Relaxed surfaces of Cu2CdSnS4 (I-42m)

Miller indices refer to the conventional cell with roughly a = 5.6 Å, c = 10.8 Å. A slab's termination, or an adsorbate's site, needn't be the most stable one. Unless it was free, the lattice is the bulk crystal's, which may come from another functional.

A (211) slab (5 Cd, 10 Cu, 20 S and 5 Sn atoms), relaxed in r2SCAN+rVV10 with the first 16 atoms held:
40
Lattice="6.6894 0 0 -0.241 10.32 0 0 0 27.382" pbc="T T F"
S 2.103 8.224 11.464
Sn 6.448 8.823 11.711
S 0.842 4.285 12.036
Cu 5.414 5.133 12.317
S 0.109 0.749 12.637
Cd 4.379 1.443 12.923
S 5.222 7.274 13.13
Cu 3.104 8.074 13.528
S 4.414 3.785 13.887
Sn 2.069 4.384 14.134
S 2.911 10.167 14.459
Cu 1.035 0.695 14.74
S 2.178 6.631 15.06
Cd 6.448 7.325 15.346
S 0.842 2.836 15.553
Cu 5.414 3.636 15.952
S 3.16 2.978 7.183
Cu 1.319 3.723 8.065
S 0.591 5.758 8.181
S 0.003 2.219 9.01
Sn 4.403 2.989 9.173
Cu 5.659 6.646 9.265
S 5.298 8.824 9.594
S 4.337 5.189 10.321
Cd 1.895 5.929 10.289
Cu 3.443 9.677 10.444
S 3.148 1.489 10.714
Cu 0.925 2.184 11.045
S 6.372 9.682 16.298
Sn 4.268 0.007 16.619
S 5.451 5.701 16.949
Cu 3.207 6.011 16.926
Cd 2.48 3.287 17.436
S 4.664 2.186 17.558
Cu 0.449 8.761 18.176
S 2.636 9.264 18.293
S 2.374 5.316 18.906
Cd 4.103 7.441 19.027
Sn 6.529 5.252 19.344
S 6.347 7.712 19.949

A (323) slab (8 Cd, 16 Cu, 32 S and 8 Sn atoms), relaxed in r2SCAN+rVV10 with the first 25 atoms held:
64
Lattice="10.3228 0 0 -4.1787 11.429 0 0 0 26.3072" pbc="T T F"
Sn 8.826 0.805 11.089
S 3.994 9.905 11.342
Cu 5.161 2.028 11.444
S 0.085 11.348 11.614
Cd 1.497 3.252 11.798
S 0.747 0.843 12.028
S 7.307 2.34 12.208
Cu 8.155 4.475 12.153
Sn 4.491 5.698 12.507
S 3.837 3.369 12.76
Cu 0.827 6.922 12.861
S -0.071 4.812 13.032
Cd -2.838 8.145 13.216
S 6.735 5.737 13.446
S 2.972 7.233 13.626
Cu 3.821 9.368 13.57
Sn 0.156 10.592 13.925
S -0.497 8.263 14.178
Cu 0.67 0.386 14.279
S 5.917 9.706 14.45
Cd 7.329 1.61 14.634
S 2.4 10.63 14.864
S 2.816 0.698 15.044
Cu 3.664 2.833 14.988
Sn 0 4.056 15.343
S -1.343 8.025 7.283
Sn 3.041 2.392 7.685
Cu -0.534 10.007 7.782
S 1.549 10.608 7.784
S 2.25 0.145 8.464
Cu 6.684 0.961 8.491
S 8.837 1.444 8.763
S 5.18 2.441 9.197
Cu -0.548 3.388 9.205
S 1.606 3.876 9.318
Cd 6.077 4.667 9.457
Sn -1.27 7.404 9.531
S 8.446 5.046 9.924
Cu 2.273 5.9 9.876
S 4.455 6.456 10.135
Cd 1.692 9.885 10.169
S 0.916 7.479 10.642
Cu 5.446 8.41 10.588
Cu -2.001 11.173 10.63
S -2.75 8.909 10.799
S 9.664 1.703 15.641
Cu 6.504 5.219 15.703
S 5.745 3.075 15.953
Cd 2.829 6.578 16.17
S 2.211 4.096 16.261
S -1.528 5.731 16.296
Cu -0.669 7.901 16.483
Sn 5.848 8.913 16.781
S 5.236 6.588 16.993
Cu 2.319 10.066 17.163
Cd -1.093 10.892 17.235
S 1.326 8.087 17.413
Cu 8.718 1.071 17.567
S -2.288 8.849 17.808
Cd 7.981 4.234 17.962
S 4.389 10.346 18.049
Sn 5.268 2.356 18.439
S 0.938 11.32 18.487
S 7.735 2.257 19.202

A (321) slab (7 Cd, 14 Cu, 28 S and 7 Sn atoms), relaxed in r2SCAN+rVV10 with the first 23 atoms held:
56
Lattice="6.6894 0 0 1.8281 16.382 0 0 0 26.3623" pbc="T T F"
Cu 1.035 2.616 11.158
S 6.558 11.622 11.36
Cd 4.138 12.351 11.54
S 0.842 4.824 11.769
Cu 5.414 5.704 11.921
S 4.173 14.81 12.148
Sn 1.828 15.439 12.303
S 5.222 7.942 12.409
Cu 3.104 8.792 12.685
S 6.799 1.416 12.886
Cd 4.379 2.144 13.066
S 2.911 10.999 13.296
Cu 7.483 11.879 13.448
S 4.414 4.603 13.674
Sn 2.069 5.232 13.83
S 7.291 14.117 13.936
Cu 5.173 14.967 14.211
S 2.178 7.591 14.413
Cd 6.448 8.32 14.593
S 3.152 0.792 14.822
Cu 1.035 1.673 14.974
S 6.483 10.779 15.201
Sn 4.138 11.408 15.356
S 3.224 2.789 7.139
S 7.287 5.638 7.691
Cu 1.365 3.615 7.903
Cu 5.669 6.653 8.662
S 5.223 8.833 8.68
S 6.752 2.316 9.127
Sn 4.456 3.069 9.118
S 2.935 11.944 9.365
Cu 3.402 9.843 9.469
Cd 1.902 6.095 9.746
S 4.343 5.402 9.945
Cu 7.891 12.962 10.156
S 7.394 15.125 10.192
S 2.065 8.5 10.662
Sn 6.429 9.256 10.715
S 3.19 1.829 10.858
Cu 5.52 16.053 10.901
S 0.911 3.919 15.53
Cu 5.391 4.654 15.769
Cd 2.218 14.815 15.765
S 4.415 13.728 15.966
Cu 3.235 7.217 16.325
S 5.473 6.881 16.393
S 6.758 0.626 16.75
Sn 4.288 0.936 17.129
Cu 7.272 10.103 17.178
S 2.761 10.614 17.195
Cd 2.641 4.545 17.288
S 4.74 3.38 17.537
Cd 4.169 8.891 18.218
S 2.433 6.802 18.392
Sn 6.593 6.785 18.827
S 6.426 9.311 19.056

A (321) slab (7 Cd, 14 Cu, 28 S and 7 Sn atoms), relaxed in r2SCAN+rVV10 with the first 22 atoms held:
56
Lattice="6.6894 0 0 1.8281 16.382 0 0 0 24.8639" pbc="T T F"
Cd 0 0 10.423
S 5.222 8.855 10.653
Cu 3.104 9.735 10.805
S 6.724 2.459 11.031
Sn 4.379 3.088 11.186
S 2.911 11.973 11.292
Cu 7.483 12.823 11.568
S 4.488 5.447 11.769
Cd 2.069 6.175 11.95
S 7.291 15.03 12.179
Cu 5.173 15.91 12.331
S 2.103 8.634 12.557
Sn 6.448 9.263 12.713
S 3.152 1.766 12.819
Cu 1.035 2.616 13.094
S 6.558 11.622 13.296
Cd 4.138 12.351 13.476
S 0.842 4.824 13.706
Cu 5.414 5.704 13.858
S 4.173 14.81 14.084
Sn 1.828 15.439 14.239
S 5.222 7.942 14.345
S 3.091 13.338 7.346
S 6.581 2.321 7.455
Sn 2.079 7.01 7.76
Cd 4.912 4.104 7.89
S 4.559 6.51 7.946
S 5.754 0.431 8.062
Cu 7.904 13.274 8.307
S 2.393 9.362 8.644
Cu 3.816 0.617 9.061
S 3.092 2.772 9.147
Cu 0.825 3.522 9.183
Cd 6.878 10.119 9.245
Sn 3.999 13.337 9.509
S 6.356 12.566 9.577
S 0.921 5.739 9.704
Cu 5.504 6.597 10.016
S 4.293 15.675 10.254
Cu 3.083 8.829 14.684
S 6.684 1.445 14.769
Cd 4.165 1.899 15.199
S 2.994 11.043 15.318
S 4.218 4.499 15.378
Cu 7.481 11.905 15.456
Sn 1.936 5.282 15.851
Cu 5.469 15.156 15.903
S 7.446 14.149 15.959
Cd 6.722 8.777 16.182
S 2.212 7.607 16.436
Cu 1.368 1.889 16.5
Cu 5.797 4.29 16.766
Sn 4.502 12.355 16.903
S 3.047 0.597 16.97
S 6.475 10.918 17.293
S 1.014 3.852 17.58
